Relaxed point defects in Se3Ca4As2Cd2 (P-3m1)

Each is one defect in a periodic cell, named by the atoms that it adds and removes. Nearby atoms may have rearranged, and its site needn't be the most stable one. Unless it was free, the lattice is the bulk crystal's, which may come from another functional.

One Se vacancy (As14Ca28Cd14Se20), relaxed in r2SCAN+rVV10:
76
Lattice="-8.5709 -7.4226 0 19.2846 3.7113 0 8.5709 7.4226 17.2956" pbc="T T T"
Ca -4.287 -4.949 1.665
Ca 0.001 -4.949 1.665
Ca 2.142 -1.236 1.663
Ca 6.429 -1.237 1.663
Ca 10.714 -1.237 1.661
Ca 12.856 2.473 1.663
Ca 17.142 2.475 1.665
Se 0 -2.473 3.334
Se 4.285 -2.474 3.334
Se 8.572 -2.473 3.335
Se 2.141 1.237 3.335
Se 6.429 1.236 3.334
Se 10.714 1.236 3.335
Se 14.998 1.237 3.334
Ca -2.143 -3.711 5.009
Ca 0 0.001 5.01
Ca 4.285 0 5.008
Ca 8.572 0 5.01
Ca 12.856 -0.001 5.01
Ca 10.714 3.711 5.008
Ca 14.999 3.711 5.008
As 2.143 -1.236 6.725
As 6.429 -1.238 6.725
As 10.714 -1.237 6.73
As 4.287 2.472 6.725
As 8.572 2.477 6.725
As 12.855 2.474 6.725
As 17.139 2.474 6.725
Cd -0.001 -2.471 7.706
Cd 2.145 1.237 7.709
Cd 6.431 1.236 7.706
Cd 10.712 1.239 7.709
Cd 14.997 1.235 7.706
Cd 12.856 4.948 7.704
Cd 17.141 4.946 7.709
Cd 2.143 -1.229 9.586
Cd 6.435 -1.242 9.586
Cd 4.284 2.468 9.587
Cd 8.577 2.476 9.587
Cd 12.849 2.471 9.586
Cd 17.137 2.479 9.587
Cd 19.285 6.186 9.584
As 2.136 1.242 10.58
As 6.434 1.234 10.563
As 10.712 1.229 10.58
As 14.993 1.234 10.563
As 12.856 4.948 10.558
As 8.571 4.955 10.563
As 17.15 4.951 10.58
Ca 0.001 0.002 12.284
Ca 4.285 0 12.274
Ca 8.572 -0.001 12.284
Ca 6.428 3.711 12.271
Ca 10.714 3.711 12.274
Ca 15 3.712 12.274
Ca 21.426 7.422 12.284
Se 4.286 2.474 13.945
Se 8.571 2.474 13.945
Se 12.857 2.474 13.945
Se 17.142 2.474 13.945
Se 10.713 6.185 13.945
Se 14.999 6.187 13.945
Ca 2.146 1.236 15.605
Ca 6.429 1.238 15.614
Ca 8.57 4.949 15.614
Ca 12.856 4.948 15.615
Ca 17.139 4.946 15.605
Ca 19.284 8.664 15.605
Ca 23.57 8.659 15.614
Se 6.428 3.711 17.289
Se 10.714 3.705 17.284
Se 15.004 3.714 17.284
Se 19.285 3.72 17.272
Se 12.851 7.426 17.284
Se 17.149 7.418 17.272
Se 21.42 7.419 17.272
